Tetragonal LiIn2SbTe2 from first principles

LiIn2SbTe2 was built from AgIn2SbTe2 (I-4m2; itself a constructed crystal) by replacing Ag by Li.

Method
r2SCAN: meta-GGA DFT (our DFT code), gave the structure
HSE06: hybrid DFT (our DFT code), relaxed for itself
PBEsol: plane-wave DFT (VASP), relaxed for itself
PET-OMAD-S: machine-learned potential, relaxed for itself

Computing times, on virtual CPUs of a shared AMD EPYC server
Method | k-points | One run
r2SCAN (our DFT code) | 5×5×5 | 54 s on 1 CPU
r2SCAN (VASP) | 5×5×5 | not given
PBEsol (VASP) | 5×5×5 | not given
LAK (VASP) | 5×5×5 | not given
TM (VASP) | 5×5×5 | not given
HSE06 (our DFT code) | 4×4×4 | 75 s on 2 CPUs
CAM-B3LYP (our DFT code) | 4×4×4 | 95 s on 2 CPUs
PET-OMAD-S | n/a | under 1 s on 1 CPU
One run is the wall time to compute the 6-atom cell from scratch, at fixed geometry with those k-points, plus any analysis of its bands, orbitals and charges, which differs between methods. Semilocal runs correct the energies, forces and stresses of HSE06 (our DFT code) and CAM-B3LYP (our DFT code) for a coarse k-mesh, and a single run's time leaves them out.

Spin-orbit coupling is left out of the properties listed below, though the crystal holds Sb and Te. The HSE06 k-mesh is coarse, which can put its gap about 0.1 eV off.

Structure
The crystal is tetragonal (I-4m2). Its primitive cell in POSCAR format:
LiIn2SbTe2
1.0
0 -4.5766 0
-4.5766 0 0
2.2883 -2.2883 -9.7207
Li In Sb Te
1 2 1 2
Direct
0 0 0
0.3346 0.6654 0.3308
0.6654 0.3346 0.6692
0.25 0.25 0.5
0.5792 0.9208 0.8415
0.9208 0.5792 0.1585

Li has 4 Te at 2.76 Å; In has 2 Sb at 2.82 and 2 Te at 2.84 Å.

Properties
Property | r2SCAN | HSE06 | PBEsol | PET-OMAD-S
Band gap (eV) | 0.78 | 1.11 | 0.37 | n/a
Formation energy (eV/atom) | −0.592 | −0.581 | −0.397 | −0.407
Volume per atom (Å³) | 33.93 | 33.76 | 33.07 | 33.12
Bulk modulus (GPa) | n/a | n/a | 31 | 28
Harmonic-mean electron mass (m_e) | 0.096 | 0.105 | 0.055 | n/a
Harmonic-mean hole mass (m_e) | 0.23 | 0.25 | 0.14 | n/a

In r2SCAN the gap is direct; the valence edge is mainly Te p and Sb p; the conduction edge is mainly In s and Te p. CAM-B3LYP typically makes a semiconductor's gap 2.5 eV too wide. The hybrid CAM-B3LYP in our DFT code disagrees on the band gap, giving 3.39 eV.

Stability
At 0 K, r2SCAN finds no imaginary vibration at the zone centre.